Relaxed crystal structures

Mg2CrNb2O8 (C2/c), relaxed in r2SCANh:
{"group": "C2/c", "cell": {"a": 19.017, "b": 5.964, "c": 5.116, "beta": 90.72}, "sites": [["Mg", "8f", 0.2291, 0.1408, 0.247], ["Cr", "4e", 0, 0.1501, 0.25], ["Nb", "8f", 0.1169, 0.3346, 0.7408], ["O", "8f", 0.0586, 0.133, 0.5773], ["O", "8f", 0.0724, 0.3889, 0.073], ["O", "8f", 0.1878, 0.3968, 0.453], ["O", "8f", 0.191, 0.1452, 0.8811]]}

MgFeCrO4 (Imma), relaxed in r2SCAN:
{"group": "Imma", "cell": {"a": 5.93, "b": 5.952, "c": 8.356}, "sites": [["Mg", "4e", 0, 0.25, 0.6272], ["Fe", "4c", 0.25, 0.25, 0.25], ["Cr", "4a", 0, 0, 0], ["O", "8h", 0, 0.019, 0.2375], ["O", "8i", 0.225, 0.25, 0.0068]]}

Na2MgCrF7 (Imma), relaxed in r2SCAN:
{"group": "Imma", "cell": {"a": 7.143, "b": 10.184, "c": 7.384}, "sites": [["Na", "4a", 0, 0, 0], ["Na", "4c", 0.25, 0.25, 0.25], ["Mg", "4d", 0.25, 0.25, 0.75], ["Cr", "4b", 0, 0, 0.5], ["F", "4e", 0, 0.25, 0.8466], ["F", "8h", 0, 0.0912, 0.2711], ["F", "16j", 0.1979, 0.1158, 0.5649]]}

SrMgCr(PO4)2 (P-1), relaxed in r2SCAN:
{"group": "P-1", "cell": {"a": 5.646, "b": 6.577, "c": 9.246, "alpha": 109.24, "beta": 102.38, "gamma": 98.53}, "sites": [["Sr", "2i", 0.2328, 0.2037, 0.4408], ["Mg", "2i", 0.5058, 0.4191, 0.1485], ["Cr", "2i", 0.1365, 0.8568, 0.043], ["P", "2i", 0.1162, 0.5782, 0.2605], ["P", "2i", 0.3425, 0.0249, 0.7947], ["O", "2i", 0.1233, 0.9299, 0.8472], ["O", "2i", 0.1291, 0.4092, 0.0992], ["O", "2i", 0.1341, 0.4769, 0.7036], ["O", "2i", 0.1569, 0.8082, 0.2512], ["O", "2i", 0.251, 0.9898, 0.6202], ["O", "2i", 0.3422, 0.5597, 0.3791], ["O", "2i", 0.4515, 0.1068, 0.1771], ["O", "2i", 0.4562, 0.2736, 0.9038]]}

MgCrF6 (R-3), relaxed in r2SCAN:
{"group": "R-3", "cell": {"a": 5.019, "c": 13.197}, "sites": [["Mg", "3a", 0, 0, 0], ["Cr", "3b", 0, 0, 0.5], ["F", "18f", 0.0166, 0.3971, 0.2468]]}

DyMg2Cr3S8 (R-3m), relaxed in r2SCAN:
{"group": "R-3m", "cell": {"a": 7.323, "c": 18.28}, "sites": [["Dy", "3a", 0, 0, 0], ["Mg", "6c", 0, 0, 0.3755], ["Cr", "9d", 0.5, 0, 0.5], ["S", "6c", 0, 0, 0.2375], ["S", "18h", 0.1587, 0.8413, 0.096]]}
